Relaxed point defects in La3GaO6 (Cmc21)

Each is one defect in a periodic cell, named by the atoms that it adds and removes. Nearby atoms may have rearranged, and its site needn't be the most stable one. Unless it was free, the lattice is the bulk crystal's, which may come from another functional.

La in place of one O atom (Ga6La19O35, charge +5), loosely relaxed in r2SCAN:
60
Lattice="-4.7012 5.9138 -5.6849 -4.7012 -5.9138 -5.6849 -9.4024 0 5.6849" pbc="T T T"
O -10.812 0.239 -9.665
La -9.322 -1.183 -8.46
La -12.386 1.048 -8.002
O -14.105 -0.605 -7.391
O -6.033 -2.96 -7.139
O -7.833 0.139 -7.002
O -10.853 -0.315 -6.866
La -4.674 -4.642 -5.621
La -15.895 -1.287 -5.581
La -6.43 -1.019 -5.566
La -9.444 1.18 -5.547
La -12.189 -1.45 -5.386
Ga -4.9 2.36 -5.289
Ga -9.078 -3.63 -5.161
La -7.526 4.8 -5.031
O -4.788 0.58 -4.707
O -14.02 0.533 -4.635
O -10.523 -2.827 -4.311
O -14.182 -2.647 -4.263
O -12.748 3.126 -4.302
O -4.618 -2.537 -4.213
O -17.274 0.115 -4.175
O -9.389 3.355 -4.239
O -10.869 0.105 -4.093
O -7.839 0.153 -4.11
O -6.128 3.163 -4.094
O -7.516 -2.756 -3.974
Ga -5.914 -2.346 -2.878
La -9.311 -1.25 -2.783
La -15.619 0.935 -2.839
La -2.672 1.634 -2.79
La -12.181 1.291 -2.728
La -11.164 -4.618 -2.639
La -2.911 -1.843 -2.589
La -6.448 1.266 -2.556
Ga -14.014 -2.306 -2.473
Ga -9.398 3.57 -2.394
O -5.012 -0.908 -1.973
O -13.924 -0.525 -1.852
O -12.603 -3.082 -1.553
O -10.903 2.846 -1.543
O -9.426 -3.343 -1.369
O -14.839 2.743 -1.362
O -8.015 2.747 -1.421
O -6.13 -3.306 -1.344
O -7.836 -0.184 -1.256
O -1.824 -0.221 -1.29
O -10.818 -0.076 -1.317
O -4.41 2.487 -1.303
La -12.26 -1.218 -0.081
La -9.349 1.199 -0.013
La -6.497 -1.319 0.239
Ga -9.454 -3.608 0.437
O -12.747 3.111 1.149
O -4.449 0.584 1.255
O -10.959 -2.924 1.403
O -7.841 0.159 1.542
O -11.041 -0.119 1.67
La -9.183 -1.215 2.858
O -7.936 -0.078 4.382

La in place of one O atom (Ga6La19O35, charge -1, atomic moments summing to 1.2 μB), loosely relaxed in r2SCAN:
60
Lattice="-4.7012 5.9138 -5.6849 -4.7012 -5.9138 -5.6849 -9.4024 0 5.6849" pbc="T T T"
O -10.888 0.151 -9.813
La -9.409 -1.282 -8.533
O -14.203 -0.366 -7.551
O -10.99 -0.268 -6.977
O -7.96 2.579 -7
O -5.914 -2.952 -6.9
O -7.901 -0.3 -6.934
La -9.495 1.138 -5.764
La -15.87 -1.253 -5.398
La -12.311 -1.264 -5.378
La -6.538 -1.3 -5.253
Ga -4.668 2.257 -5.269
Ga -9.491 -3.601 -5.239
Ga -14.079 2.212 -5.217
O -4.735 0.482 -4.691
O -14.053 0.443 -4.586
O -6.075 3.177 -4.463
O -12.617 3.005 -4.333
O -10.908 -2.866 -4.248
O -8.079 -2.891 -4.244
O -4.692 -2.681 -4.198
O -8.105 0.084 -4.153
O -17.233 0.075 -4.063
O -10.952 0.084 -4.075
O -9.221 3.244 -4.12
O -14.191 -2.664 -4.025
La -7.317 1.826 -2.958
La -9.492 -1.277 -2.741
La -7.568 -4.681 -2.626
La -11.228 -4.629 -2.586
La -12.301 1.216 -2.559
La -15.911 1.19 -2.487
Ga -9.649 3.801 -2.411
Ga -4.621 -2.275 -2.304
Ga -13.942 -2.178 -2.254
La -4.822 0.569 -2.22
O -14.016 -0.431 -1.709
O -11.039 2.969 -1.515
O -9.37 -3.37 -1.351
O -6.165 -3.307 -1.413
O -12.519 -3.003 -1.38
O -14.108 2.523 -1.404
O -8.017 -0.106 -1.279
O -4.939 2.805 -1.311
O -8.314 3.026 -1.281
O -10.927 -0.101 -1.195
O -1.147 -0.112 -1.246
La -2.788 -1.183 -0.025
La -13.963 -4.66 0.13
La -6.596 -1.335 0.091
La -9.361 1.212 0.06
La -12.24 -1.288 0.462
O -4.784 0.441 0.633
O -12.645 3.076 1.292
O -10.776 -2.933 1.451
O -10.66 0.037 1.566
O -7.811 0.084 1.566
La -9.22 -1.318 2.922
La -11.62 1.548 2.974
O -7.766 -0.11 4.457

La in place of one O atom (Ga6La19O35, charge -3), loosely relaxed in r2SCAN:
60
Lattice="-4.7012 5.9138 -5.6849 -4.7012 -5.9138 -5.6849 -9.4024 0 5.6849" pbc="T T T"
O -10.944 0.17 -9.834
La -9.356 -1.243 -8.542
O -13.918 -0.544 -7.479
O -6.227 -3.069 -7.168
O -7.998 2.888 -7.144
O -10.907 -0.129 -6.972
O -7.958 -0.139 -6.887
La -4.823 -4.606 -5.701
La -9.425 1.248 -5.685
La -12.381 -1.22 -5.478
La -6.515 -1.177 -5.386
La -7.478 4.553 -5.424
Ga -5.22 1.991 -5.254
Ga -9.386 -3.591 -5.221
La -16.278 0.666 -4.949
O -13.766 0.696 -4.599
O -12.536 3.228 -4.383
O -10.829 -2.769 -4.345
O -7.963 -2.796 -4.297
O -14.193 -2.58 -4.333
O -3.673 2.786 -4.273
O -9.365 3.4 -4.273
O -4.76 -2.494 -4.232
O -10.856 0.13 -4.167
O -4.79 0.304 -4.226
O -7.93 0.188 -4.063
O -6.33 3.157 -3.908
La -9.4 -1.217 -2.855
La -11.255 -4.528 -2.657
La -12.27 1.248 -2.697
La -7.574 -4.669 -2.622
La -3.004 1.176 -2.615
Ga -14.309 -2.178 -2.505
La -6.512 1.272 -2.51
Ga -4.717 -2.262 -2.403
Ga -9.249 3.637 -2.447
La -15.81 1.324 -2.289
O -10.644 2.652 -1.689
O -12.783 -2.99 -1.623
O -4.695 -0.569 -1.559
O -14.064 -0.508 -1.604
O -13.521 2.884 -1.55
O -9.342 -3.305 -1.463
O -6.137 -3.06 -1.463
O -4.684 2.527 -1.35
O -7.953 2.803 -1.366
O -10.921 -0.194 -1.304
O -7.922 -0.181 -1.266
O -1.515 -0.194 -1.33
La -11.803 3.939 -0.066
La -9.396 1.218 -0.014
La -12.326 -1.285 0.181
La -6.406 -1.164 0.24
Ga -9.194 -3.483 0.36
O -4.716 0.596 1.178
O -10.727 -2.824 1.274
O -10.972 0.176 1.493
O -7.875 0.246 1.49
La -9.367 -1.172 2.774
O -7.815 -0.103 4.226

La in place of one O atom (Ga6La19O35, charge +2, atomic moments summing to 0.5 μB), loosely relaxed in r2SCAN:
60
Lattice="-4.7012 5.9138 -5.6849 -4.7012 -5.9138 -5.6849 -9.4024 0 5.6849" pbc="T T T"
O -10.919 0.163 -9.787
La -9.405 -1.176 -8.496
O -14.09 -0.514 -7.407
O -6.021 -2.884 -7.129
O -10.907 -0.256 -6.935
O -7.849 -0.109 -6.919
La -4.731 -4.609 -5.612
La -15.923 -1.174 -5.53
La -9.44 1.112 -5.489
La -12.252 -1.343 -5.386
La -6.373 -1.205 -5.41
Ga -9.229 -3.671 -5.285
La -7.653 4.72 -5.332
Ga -4.796 2.305 -5.183
Ga -14.075 2.232 -5.11
O -4.28 -2.329 -5.004
O -14.115 0.487 -4.525
O -10.699 -2.888 -4.403
O -7.827 -2.867 -4.318
O -14.311 -2.564 -4.256
O -4.728 0.62 -4.275
O -6.189 3.12 -4.246
O -9.397 3.325 -4.194
O -10.883 0.039 -4.082
O -7.816 0.15 -4.066
O -17.323 0.194 -4.123
O -12.745 3.078 -4.137
La -3.4 -1.17 -3.26
La -9.199 -1.276 -2.876
La -11.16 -4.724 -2.751
La -2.518 1.783 -2.806
La -15.822 1.113 -2.615
La -7.65 -4.786 -2.53
Ga -14.054 -2.14 -2.484
La -12.23 1.299 -2.543
La -6.475 1.314 -2.504
Ga -9.391 3.633 -2.375
Ga -5.154 -2.957 -2.137
O -12.64 -3.169 -1.911
O -13.915 -0.441 -1.786
O -4.859 -1.008 -1.481
O -10.848 2.904 -1.453
O -1.738 -0.156 -1.395
O -10.669 -0.029 -1.413
O -4.488 2.426 -1.449
O -7.975 2.848 -1.424
O -7.833 -0.153 -1.254
O -14.218 2.508 -1.325
O -9.707 -3.232 -1.197
O -6.564 -3.358 -0.945
La -11.666 -1.752 -0.414
La -9.347 1.251 0.007
La -6.559 -1.346 0.312
O -4.614 0.517 1.159
O -12.747 3.223 1.259
O -10.943 0.071 1.475
O -10.847 -2.868 1.578
O -7.95 0.116 1.58
La -9.342 -1.23 2.942
O -7.964 -0.05 4.416

La in place of one O atom (Ga6La19O35, charge +4, atomic moments summing to 0.4 μB), loosely relaxed in r2SCAN:
60
Lattice="-4.7012 5.9138 -5.6849 -4.7012 -5.9138 -5.6849 -9.4024 0 5.6849" pbc="T T T"
O -10.832 0.152 -9.697
La -9.318 -1.221 -8.473
La -12.446 0.957 -8.061
O -14.137 -0.595 -7.366
O -5.959 -2.943 -7.065
O -7.835 -0.025 -6.983
O -10.867 -0.336 -6.906
La -4.698 -4.669 -5.586
La -9.431 1.183 -5.622
La -15.873 -1.208 -5.534
La -6.375 -1.035 -5.535
La -12.166 -1.431 -5.366
Ga -4.658 2.258 -5.272
Ga -9.095 -3.687 -5.181
La -7.507 4.632 -5.095
O -4.559 0.484 -4.585
O -14.148 0.582 -4.558
O -10.539 -2.855 -4.342
O -12.789 3.15 -4.315
O -14.156 -2.604 -4.226
O -4.764 -2.617 -4.203
O -6.026 3.04 -4.228
O -9.422 3.326 -4.211
O -17.289 0.147 -4.136
O -10.865 0.109 -4.136
O -7.815 0.154 -4.125
O -7.611 -2.814 -4.007
Ga -6.054 -2.454 -2.853
La -3.214 -1.476 -2.823
La -9.321 -1.231 -2.819
La -2.534 1.718 -2.76
La -15.732 1.103 -2.718
La -12.207 1.377 -2.717
La -11.199 -4.614 -2.643
La -6.469 1.274 -2.551
Ga -13.997 -2.222 -2.448
Ga -9.405 3.575 -2.374
O -5.297 -0.919 -2.01
O -13.966 -0.473 -1.787
O -12.573 -3.027 -1.572
O -10.859 2.851 -1.469
O -9.486 -3.343 -1.359
O -10.806 -0.044 -1.368
O -14.128 2.541 -1.415
O -7.965 2.804 -1.443
O -6.32 -3.363 -1.308
O -1.81 -0.264 -1.311
O -4.392 2.423 -1.329
O -7.905 -0.151 -1.249
La -12.17 -1.188 -0.141
La -9.351 1.234 0.005
La -6.539 -1.314 0.24
Ga -9.513 -3.585 0.456
O -4.487 0.504 1.183
O -12.644 3.155 1.266
O -10.99 -2.822 1.455
O -10.915 0.038 1.587
O -7.845 0.153 1.556
La -9.242 -1.221 2.889
O -7.948 -0.052 4.406

La in place of one O atom (Ga6La19O35, charge -2, atomic moments summing to 0.7 μB), loosely relaxed in r2SCAN:
60
Lattice="-4.7012 5.9138 -5.6849 -4.7012 -5.9138 -5.6849 -9.4024 0 5.6849" pbc="T T T"
O -10.872 0.131 -9.836
La -9.402 -1.276 -8.531
O -14.169 -0.435 -7.484
O -10.979 -0.252 -6.992
O -7.962 2.56 -7.045
O -9.577 -3.001 -6.929
O -5.932 -2.954 -6.933
O -7.879 -0.282 -6.934
La -9.482 1.178 -5.753
La -7.494 4.667 -5.715
La -12.313 -1.252 -5.432
La -15.861 -1.25 -5.438
Ga -9.468 -3.497 -5.177
La -6.52 -1.272 -5.223
Ga -14.078 2.225 -5.241
Ga -4.676 2.233 -5.24
O -14.058 0.463 -4.584
O -4.744 0.494 -4.561
O -12.613 3.032 -4.381
O -6.094 3.153 -4.442
O -4.682 -2.746 -4.279
O -10.934 -2.811 -4.23
O -8.057 -2.807 -4.181
O -9.287 3.32 -4.212
O -14.199 -2.626 -4.051
O -17.222 0.074 -4.094
O -10.986 0.106 -4.094
O -8.128 0.108 -4.148
La -7.09 1.62 -2.842
La -7.579 -4.704 -2.67
La -9.539 -1.263 -2.74
La -2.298 1.545 -2.704
La -11.196 -4.669 -2.644
La -12.321 1.233 -2.577
La -15.918 1.188 -2.504
Ga -4.681 -2.282 -2.382
Ga -9.569 3.745 -2.449
Ga -13.948 -2.18 -2.264
La -4.727 0.466 -1.825
O -14.025 -0.438 -1.669
O -10.972 2.924 -1.527
O -9.388 -3.397 -1.378
O -6.179 -3.332 -1.443
O -12.52 -3.021 -1.418
O -14.108 2.519 -1.384
O -8.151 -0.117 -1.275
O -1.151 -0.14 -1.298
O -8.232 2.963 -1.347
O -11.003 -0.096 -1.2
La -6.573 -1.305 0.016
La -9.418 1.235 0.038
La -13.972 -4.69 0.076
La -12.285 -1.285 0.462
O -4.755 0.574 0.907
O -12.637 3.081 1.278
O -10.77 -2.91 1.43
O -7.843 0.107 1.533
O -10.708 0.057 1.555
La -9.238 -1.31 2.868
O -7.757 -0.136 4.406

La in place of one O atom (Ga6La19O35, charge -4, atomic moments summing to 0.6 μB), loosely relaxed in r2SCAN:
60
Lattice="-4.7012 5.9138 -5.6849 -4.7012 -5.9138 -5.6849 -9.4024 0 5.6849" pbc="T T T"
O -10.935 0.177 -9.835
La -9.35 -1.236 -8.522
O -13.892 -0.598 -7.488
O -7.977 2.875 -7.134
O -6.325 -3.178 -6.992
O -10.908 -0.159 -6.977
O -7.928 -0.121 -6.877
La -4.842 -4.561 -5.727
La -9.446 1.229 -5.686
La -12.418 -1.277 -5.481
La -6.507 -1.176 -5.363
La -7.424 4.522 -5.424
Ga -9.357 -3.605 -5.215
Ga -5.214 2.028 -5.196
La -16.253 0.701 -4.97
O -13.733 0.694 -4.632
O -10.818 -2.777 -4.366
O -12.509 3.236 -4.401
O -7.959 -2.796 -4.265
O -3.625 2.788 -4.267
O -9.325 3.375 -4.295
O -4.756 -2.461 -4.215
O -10.861 0.104 -4.176
O -7.941 0.196 -4.065
O -4.893 0.38 -4.11
O -6.3 3.194 -3.828
La -9.377 -1.232 -2.88
Ga -14.658 -1.954 -2.68
La -12.288 1.197 -2.673
La -7.598 -4.716 -2.624
La -11.384 -4.392 -2.64
La -2.974 1.169 -2.586
La -6.495 1.244 -2.479
Ga -9.232 3.59 -2.464
Ga -4.706 -2.283 -2.384
La -15.755 1.345 -2.204
O -10.65 2.601 -1.759
O -12.946 -2.874 -1.722
O -13.513 2.929 -1.592
O -9.368 -3.327 -1.467
O -6.126 -3.089 -1.455
O -4.65 -0.6 -1.52
O -7.942 2.759 -1.397
O -10.88 -0.26 -1.343
O -7.871 -0.263 -1.271
O -1.482 -0.24 -1.347
O -13.898 -0.119 -1.262
O -4.691 2.521 -1.341
La -9.397 1.162 -0.063
La -11.773 3.889 -0.134
La -12.361 -1.287 0.112
La -6.354 -1.156 0.273
Ga -9.165 -3.478 0.355
O -9.552 3.212 1.027
O -4.691 0.593 1.192
O -10.698 -2.867 1.302
O -10.988 0.147 1.478
O -7.853 0.251 1.492
La -9.358 -1.167 2.744
O -7.818 -0.085 4.246

Ga in place of one O atom (Ga7La18O35, charge +1), loosely relaxed in r2SCAN:
60
Lattice="-4.7012 5.9138 -5.6849 -4.7012 -5.9138 -5.6849 -9.4024 0 5.6849" pbc="T T T"
O -10.882 0.138 -9.804
La -9.434 -1.253 -8.502
O -14.196 -0.488 -7.464
O -8.17 2.776 -7.124
O -10.965 -0.28 -6.956
O -5.886 -2.905 -6.925
O -7.931 -0.203 -6.924
La -4.635 -4.633 -5.575
La -9.494 1.172 -5.634
La -7.547 4.695 -5.582
La -15.904 -1.212 -5.476
Ga -9.37 -3.735 -5.365
La -12.318 -1.298 -5.398
La -6.574 -1.275 -5.337
Ga -14.084 2.199 -5.216
Ga -4.8 2.305 -5.23
O -10.836 -2.949 -4.457
O -14.109 0.455 -4.547
O -5.064 0.562 -4.493
O -8.015 -2.928 -4.315
O -12.68 3.019 -4.268
O -6.2 3.171 -4.344
O -9.4 3.345 -4.251
O -4.614 -2.506 -4.205
O -14.272 -2.617 -4.065
O -10.964 0.042 -4.081
O -17.292 0.105 -4.067
O -8.029 0.137 -4.074
Ga -4.222 -0.381 -2.958
La -9.41 -1.304 -2.796
La -2.307 1.727 -2.756
La -6.749 1.461 -2.664
La -7.69 -4.809 -2.629
La -11.231 -4.643 -2.646
La -12.285 1.253 -2.557
La -15.977 1.272 -2.539
Ga -9.5 3.678 -2.441
Ga -5.019 -2.476 -2.328
Ga -13.945 -2.112 -2.307
O -13.971 -0.393 -1.649
O -12.507 -2.993 -1.519
O -4.596 2.36 -1.537
O -10.88 2.873 -1.459
O -8.073 2.922 -1.46
O -9.423 -3.401 -1.355
O -6.341 -3.33 -1.362
O -14.205 2.555 -1.364
O -10.818 -0.126 -1.27
O -7.868 -0.123 -1.277
O -1.382 0.013 -1.272
La -9.332 1.242 -0.007
La -12.087 -1.342 0.245
La -6.601 -1.357 0.261
O -4.663 0.389 0.894
O -12.735 3.1 1.259
O -10.789 -2.892 1.424
O -10.727 0.169 1.513
O -7.869 0.078 1.572
La -9.363 -1.237 2.909
O -7.886 -0.074 4.429

Ga in place of one O atom (Ga7La18O35, charge +3), loosely relaxed in r2SCAN:
60
Lattice="-4.7012 5.9138 -5.6849 -4.7012 -5.9138 -5.6849 -9.4024 0 5.6849" pbc="T T T"
O -10.876 0.067 -9.788
La -9.367 -1.202 -8.514
O -14.233 -0.423 -7.591
O -8.017 2.797 -7.082
O -5.944 -2.912 -6.983
O -10.952 -0.2 -6.947
O -7.907 -0.2 -6.934
La -9.467 1.164 -5.66
La -4.791 -4.577 -5.533
La -15.953 -1.112 -5.54
La -12.339 -1.273 -5.41
La -6.478 -1.198 -5.358
Ga -9.339 -3.703 -5.315
La -7.453 4.357 -5.274
Ga -14.165 2.232 -5.235
Ga -4.647 2.224 -5.249
O -14.161 0.474 -4.597
O -10.824 -2.978 -4.473
O -4.577 0.542 -4.472
O -7.965 -2.935 -4.355
O -4.69 -2.531 -4.164
O -12.759 3.028 -4.241
O -6.009 3.017 -4.21
O -9.396 3.291 -4.224
O -14.299 -2.601 -4.086
O -10.96 0.046 -4.094
O -7.975 0.124 -4.104
O -17.352 0.212 -4.094
La -9.438 -1.284 -2.773
La -6.731 1.389 -2.669
La -7.589 -4.661 -2.576
La -11.342 -4.575 -2.589
La -15.934 1.271 -2.578
La -12.27 1.27 -2.55
Ga -9.494 3.696 -2.415
Ga -4.707 -2.262 -2.336
Ga -13.975 -2.087 -2.322
O -14.03 -0.368 -1.652
O -6.148 -3.113 -1.474
O -12.547 -2.919 -1.467
O -4.509 2.045 -1.546
O -8.026 2.937 -1.493
O -9.381 -3.387 -1.38
O -2.291 0.026 -1.356
Ga -4.206 0.092 -1.419
O -14.188 2.595 -1.358
O -10.874 2.903 -1.44
O -7.864 -0.162 -1.286
O -10.833 -0.096 -1.245
La -9.311 1.251 -0.027
La -6.648 -1.423 0.285
La -12.236 -1.209 0.322
O -4.639 0.306 0.509
O -12.704 3.275 1.204
O -10.845 -2.839 1.408
O -7.879 0.072 1.587
O -10.736 0.162 1.551
La -11.701 1.84 2.714
La -9.409 -1.286 2.861
O -8.136 -0.008 4.427

Ga in place of one O atom (Ga7La18O35, charge +5), loosely relaxed in r2SCAN:
60
Lattice="-4.7012 5.9138 -5.6849 -4.7012 -5.9138 -5.6849 -9.4024 0 5.6849" pbc="T T T"
O -11.042 0.143 -9.802
O -8.036 -0.093 -9.636
La -9.677 -1.434 -8.63
O -14.004 -0.492 -7.467
O -7.843 2.648 -7.192
O -6.122 -3.374 -7.097
O -10.695 -0.153 -6.963
Ga -6.303 3.408 -6.506
La -4.689 -4.803 -5.649
La -9.485 1.336 -5.551
La -12.314 -1.262 -5.507
La -6.404 -1.502 -5.363
Ga -9.52 -3.54 -5.307
Ga -14.091 2.225 -5.299
Ga -4.541 1.951 -5.199
O -6.148 2.982 -4.68
O -14.137 0.486 -4.59
O -4.647 0.287 -4.499
O -7.863 0.062 -4.395
O -12.663 3.032 -4.38
O -8.019 -2.927 -4.338
O -10.888 -2.735 -4.337
O -14.144 -2.571 -4.263
O -4.663 -2.67 -4.197
O -9.491 3.407 -4.233
O -10.927 0.197 -4.143
La -9.472 -1.274 -2.898
La -15.788 1.021 -2.891
La -6.599 1.194 -2.675
La -11.232 -4.625 -2.631
La -2.883 1.109 -2.596
La -12.227 1.271 -2.645
La -7.509 -4.531 -2.487
Ga -14.202 -2.421 -2.417
Ga -4.587 -2.31 -2.391
Ga -9.411 3.667 -2.395
O -14.529 -0.69 -1.733
O -4.622 -0.595 -1.662
O -7.936 2.838 -1.586
O -12.737 -3.107 -1.462
O -4.746 2.493 -1.471
O -10.854 2.851 -1.503
O -9.399 -3.33 -1.415
O -6.003 -3.085 -1.45
O -7.955 -0.135 -1.416
O -10.958 -0.142 -1.309
O -14.196 2.431 -1.349
O -1.551 -0.704 -1.19
La -9.44 1.26 -0.01
La -6.665 -1.289 0.117
La -12.199 -1.404 0.206
La -11.283 4.494 0.212
La -3.415 -0.811 0.539
O -5.011 0.644 1.084
O -10.795 -2.94 1.398
O -12.676 2.89 1.397
O -7.922 0.156 1.486
O -10.85 0.06 1.584
La -9.247 -1.246 2.694
O -7.909 -0.178 4.414

Ga in place of one O atom (Ga7La18O35, charge -1), loosely relaxed in r2SCAN:
60
Lattice="-4.7012 5.9138 -5.6849 -4.7012 -5.9138 -5.6849 -9.4024 0 5.6849" pbc="T T T"
O -10.905 0.138 -9.832
La -9.39 -1.217 -8.503
O -14.177 -0.444 -7.441
O -7.983 2.629 -7.074
O -5.974 -2.956 -6.982
O -10.952 -0.204 -6.97
O -7.869 -0.22 -6.916
La -9.449 1.2 -5.682
La -7.52 4.689 -5.596
La -15.87 -1.216 -5.455
La -12.289 -1.265 -5.413
Ga -9.427 -3.661 -5.332
La -6.54 -1.283 -5.263
Ga -4.68 2.237 -5.208
Ga -14.098 2.255 -5.227
O -14.078 0.506 -4.546
O -10.862 -2.872 -4.35
O -4.705 0.497 -4.433
O -6.101 3.145 -4.406
O -8.044 -2.864 -4.282
O -4.686 -2.731 -4.293
O -12.654 3.067 -4.338
O -9.368 3.387 -4.246
O -14.146 -2.537 -4.108
O -17.236 0.121 -4.101
O -10.941 0.106 -4.077
O -8.021 0.15 -4.094
La -9.465 -1.257 -2.775
La -11.209 -4.641 -2.663
La -6.866 1.586 -2.711
La -2.531 1.589 -2.658
La -7.609 -4.698 -2.642
La -12.302 1.26 -2.575
La -15.899 1.203 -2.523
Ga -4.701 -2.443 -2.419
Ga -9.527 3.737 -2.444
Ga -13.982 -2.174 -2.296
Ga -4.706 -0.153 -2.158
O -14.026 -0.441 -1.629
O -10.915 2.899 -1.503
O -9.391 -3.371 -1.37
O -6.161 -3.275 -1.435
O -12.554 -3.023 -1.445
O -14.114 2.515 -1.351
O -4.73 2.825 -1.396
O -8.159 2.965 -1.379
O -8.074 -0.057 -1.264
O -1.319 -0.071 -1.29
O -10.964 -0.116 -1.215
La -14.007 -4.684 0.044
La -9.445 1.27 0.038
La -6.596 -1.269 0.102
La -12.278 -1.263 0.396
O -4.717 0.485 1.01
O -12.645 3.111 1.282
O -10.796 -2.858 1.43
O -7.892 0.115 1.542
O -10.814 0.15 1.589
La -9.339 -1.266 2.882
O -7.821 -0.127 4.386

Ga in place of one O atom (Ga7La18O35, charge -3), loosely relaxed in r2SCAN:
60
Lattice="-4.7012 5.9138 -5.6849 -4.7012 -5.9138 -5.6849 -9.4024 0 5.6849" pbc="T T T"
O -10.848 0.22 -9.73
La -9.453 -1.311 -8.5
Ga -7.286 3.236 -7.898
O -6.192 -3.093 -7.167
O -7.89 -0.266 -7.082
O -14.187 -0.429 -7.037
O -10.961 -0.156 -6.952
La -9.367 1.199 -5.829
La -4.642 -4.625 -5.591
La -6.594 -1.31 -5.456
La -12.356 -1.192 -5.321
O -9.387 3.361 -5.279
La -7.549 4.689 -5.325
Ga -9.508 -3.612 -5.218
Ga -4.632 2.244 -5.222
O -4.699 0.491 -4.65
O -4.862 -2.459 -4.479
O -13.795 0.676 -4.412
O -6.061 3.087 -4.365
O -8.067 -2.831 -4.319
O -12.76 3.257 -4.308
O -10.859 -2.798 -4.194
O -14.237 -2.438 -4.229
O -17.307 -0.127 -4.248
O -7.926 0.178 -4.176
O -10.791 0.196 -4.142
La -15.699 0.635 -2.898
La -9.395 -1.228 -2.821
La -12.092 1.409 -2.668
La -11.203 -4.676 -2.561
La -7.66 -4.698 -2.595
La -6.631 1.355 -2.605
Ga -4.85 -2.195 -2.532
La -2.966 1.12 -2.523
Ga -14.152 -2.365 -2.384
Ga -8.945 3.888 -2.431
O -6.432 -2.945 -1.754
O -5.141 -0.362 -1.833
O -14.064 -0.618 -1.665
O -10.497 2.825 -1.735
O -12.686 -3.104 -1.498
O -4.732 2.547 -1.356
O -9.481 -3.304 -1.327
O -10.934 -0.112 -1.278
O -8.026 -0.061 -1.311
O -13.365 2.827 -1.157
O -1.398 0.058 -1.138
O -7.809 2.846 -1.089
La -11.463 4.255 -0.059
La -9.378 1.292 0.036
La -6.54 -1.214 0.117
La -12.331 -1.22 0.245
Ga -9.416 -3.578 0.485
O -4.756 0.555 1.152
O -11.005 -3.042 1.388
O -10.894 0.197 1.56
O -7.906 0.249 1.557
O -12.675 2.935 1.596
La -9.446 -1.168 2.911
O -7.904 -0.121 4.357

Ga in place of one O atom (Ga7La18O35, charge +2, atomic moments summing to 0.7 μB), loosely relaxed in r2SCAN:
60
Lattice="-4.7012 5.9138 -5.6849 -4.7012 -5.9138 -5.6849 -9.4024 0 5.6849" pbc="T T T"
O -10.915 0.088 -9.804
La -9.375 -1.187 -8.478
O -14.246 -0.422 -7.637
O -5.94 -2.953 -6.988
O -7.98 2.662 -7.044
O -10.957 -0.188 -6.938
O -7.864 -0.219 -6.917
La -9.434 1.135 -5.638
La -4.763 -4.593 -5.529
La -15.949 -1.115 -5.539
Ga -9.345 -3.614 -5.374
La -12.29 -1.289 -5.394
La -6.486 -1.218 -5.327
Ga -4.654 2.236 -5.29
La -7.48 4.363 -5.258
Ga -14.163 2.243 -5.224
O -14.131 0.476 -4.618
O -4.62 0.526 -4.591
O -10.823 -2.972 -4.405
O -7.976 -2.932 -4.304
O -12.76 3.044 -4.236
O -6.011 3.01 -4.239
O -9.429 3.305 -4.226
O -14.256 -2.576 -4.113
O -4.68 -2.59 -4.14
O -10.932 0.047 -4.069
O -7.927 0.14 -4.065
O -17.316 0.213 -4.103
La -2.47 1.814 -2.885
La -9.406 -1.283 -2.765
La -7.599 -4.657 -2.563
La -11.342 -4.572 -2.598
La -15.892 1.228 -2.566
La -12.268 1.271 -2.56
La -6.607 1.405 -2.607
Ga -9.49 3.685 -2.414
Ga -4.676 -2.394 -2.293
Ga -13.977 -2.13 -2.33
O -14.007 -0.402 -1.688
Ga -4.23 -0.085 -1.549
O -4.574 2.648 -1.505
O -8.029 2.938 -1.482
O -9.391 -3.378 -1.368
O -6.156 -3.182 -1.437
O -12.562 -2.954 -1.437
O -2.282 -0.09 -1.381
O -14.159 2.6 -1.402
O -10.865 2.893 -1.437
O -7.864 -0.139 -1.272
O -10.838 -0.105 -1.234
La -9.341 1.255 0.01
La -6.647 -1.412 0.264
La -12.255 -1.195 0.325
O -4.677 0.381 0.34
O -12.697 3.256 1.18
O -10.849 -2.83 1.411
O -7.892 0.076 1.588
O -10.791 0.208 1.569
La -9.453 -1.26 2.856
O -8.127 -0.03 4.422

Ga in place of one O atom (Ga7La18O35, charge +4, atomic moments summing to 0.3 μB), loosely relaxed in r2SCAN:
60
Lattice="-4.7012 5.9138 -5.6849 -4.7012 -5.9138 -5.6849 -9.4024 0 5.6849" pbc="T T T"
O -11.014 0.165 -9.795
La -9.581 -1.36 -8.57
O -14.069 -0.532 -7.472
O -7.842 2.692 -7.204
O -6.109 -3.32 -7.125
O -10.797 -0.149 -6.969
Ga -6.3 3.424 -6.513
La -9.439 1.263 -5.606
La -12.329 -1.266 -5.509
La -6.471 -1.431 -5.418
Ga -9.51 -3.533 -5.306
Ga -14.134 2.203 -5.285
Ga -4.543 1.991 -5.178
O -6.142 3.015 -4.679
O -14.157 0.457 -4.594
O -4.671 0.326 -4.475
O -12.692 3.01 -4.378
O -8.016 -2.902 -4.347
O -10.889 -2.749 -4.337
O -14.143 -2.578 -4.263
O -7.877 0.067 -4.277
O -4.681 -2.639 -4.217
O -9.468 3.377 -4.247
O -17.403 -0.059 -4.072
O -10.919 0.173 -4.15
La -9.464 -1.264 -2.88
La -15.825 0.971 -2.83
La -12.258 1.215 -2.655
La -11.232 -4.654 -2.638
La -2.875 1.127 -2.59
La -6.605 1.206 -2.65
La -7.515 -4.526 -2.492
Ga -14.153 -2.398 -2.418
Ga -4.595 -2.287 -2.41
Ga -9.443 3.625 -2.407
O -14.29 -0.647 -1.726
O -4.631 -0.586 -1.642
O -7.978 2.817 -1.556
O -12.71 -3.136 -1.463
O -5.991 -3.096 -1.463
O -4.754 2.49 -1.471
O -10.886 2.812 -1.517
O -9.404 -3.354 -1.408
O -7.942 -0.153 -1.376
O -10.95 -0.16 -1.302
O -14.195 2.443 -1.342
O -1.552 -0.682 -1.189
La -14.084 -4.78 0.022
La -9.446 1.246 -0.014
La -6.66 -1.333 0.132
La -12.237 -1.397 0.209
La -11.274 4.511 0.168
La -3.385 -0.833 0.56
O -4.972 0.647 1.096
O -10.829 -2.955 1.409
O -12.658 2.911 1.409
O -7.919 0.136 1.478
O -10.868 0.062 1.585
La -9.259 -1.264 2.68
O -7.928 -0.193 4.374
